Relaxed crystal structures

Pd3PbSnS2 (R-3m), relaxed in r2SCAN:
{"group": "R-3m", "cell": {"a": 6.081, "c": 13.376}, "sites": [["Pd", "9d", 0.5, 0, 0.5], ["Sn", "3a", 0, 0, 0], ["Pb", "3b", 0, 0, 0.5], ["S", "6c", 0, 0, 0.2812]]}

Pd3TlBiS2 (R-3m), relaxed in r2SCAN:
{"group": "R-3m", "cell": {"a": 6.015, "c": 13.957}, "sites": [["Pd", "9d", 0.5, 0, 0.5], ["Bi", "3a", 0, 0, 0], ["Tl", "3b", 0, 0, 0.5], ["S", "6c", 0, 0, 0.2792]]}

Pd3TlBiS2 (R-3m), relaxed in r2SCAN:
{"group": "R-3m", "cell": {"a": 6.045, "c": 13.583}, "sites": [["Pd", "9d", 0.5, 0, 0.5], ["Tl", "3a", 0, 0, 0], ["Bi", "3b", 0, 0, 0.5], ["S", "6c", 0, 0, 0.2813]]}

KPd3BiS2 (R-3m), relaxed in r2SCAN:
{"group": "R-3m", "cell": {"a": 5.713, "c": 18.177}, "sites": [["Pd", "9d", 0.5, 0, 0.5], ["K", "3a", 0, 0, 0], ["Bi", "3b", 0, 0, 0.5], ["S", "6c", 0, 0, 0.2584]]}

Pd3Pb2Se2 (R-3m), relaxed in PBEsol:
{"group": "R-3m", "cell": {"a": 5.902, "c": 14.555}, "sites": [["Pd", "9d", 0.5, 0, 0.5], ["Pb", "3a", 0, 0, 0], ["Pb", "3b", 0, 0, 0.5], ["Se", "6c", 0, 0, 0.2879]]}

CaPd3PbS2 (R-3m), relaxed in r2SCAN:
{"group": "R-3m", "cell": {"a": 6.164, "c": 13.259}, "sites": [["Pd", "9d", 0.5, 0, 0.5], ["Pb", "3a", 0, 0, 0], ["Ca", "3b", 0, 0, 0.5], ["S", "6c", 0, 0, 0.2816]]}

MgPd3PbSe2 (R-3m), relaxed in r2SCAN:
{"group": "R-3m", "cell": {"a": 5.875, "c": 14.241}, "sites": [["Pd", "9d", 0.5, 0, 0.5], ["Pb", "3a", 0, 0, 0], ["Mg", "3b", 0, 0, 0.5], ["Se", "6c", 0, 0, 0.2908]]}

Pd3HgPbS2 (R-3m), relaxed in PBEsol:
{"group": "R-3m", "cell": {"a": 5.671, "c": 14.689}, "sites": [["Pd", "9d", 0.5, 0, 0.5], ["Pb", "3a", 0, 0, 0], ["Hg", "3b", 0, 0, 0.5], ["S", "6c", 0, 0, 0.2788]]}

Pd3ZnPbS2 (R-3m), relaxed in PBEsol:
{"group": "R-3m", "cell": {"a": 5.523, "c": 14.751}, "sites": [["Pd", "9d", 0.5, 0, 0.5], ["Pb", "3a", 0, 0, 0], ["Zn", "3b", 0, 0, 0.5], ["S", "6c", 0, 0, 0.2815]]}

Pd3HgPbS2 (R-3m), relaxed in r2SCAN:
{"group": "R-3m", "cell": {"a": 5.727, "c": 14.962}, "sites": [["Pd", "9d", 0.5, 0, 0.5], ["Pb", "3a", 0, 0, 0], ["Hg", "3b", 0, 0, 0.5], ["S", "6c", 0, 0, 0.2771]]}
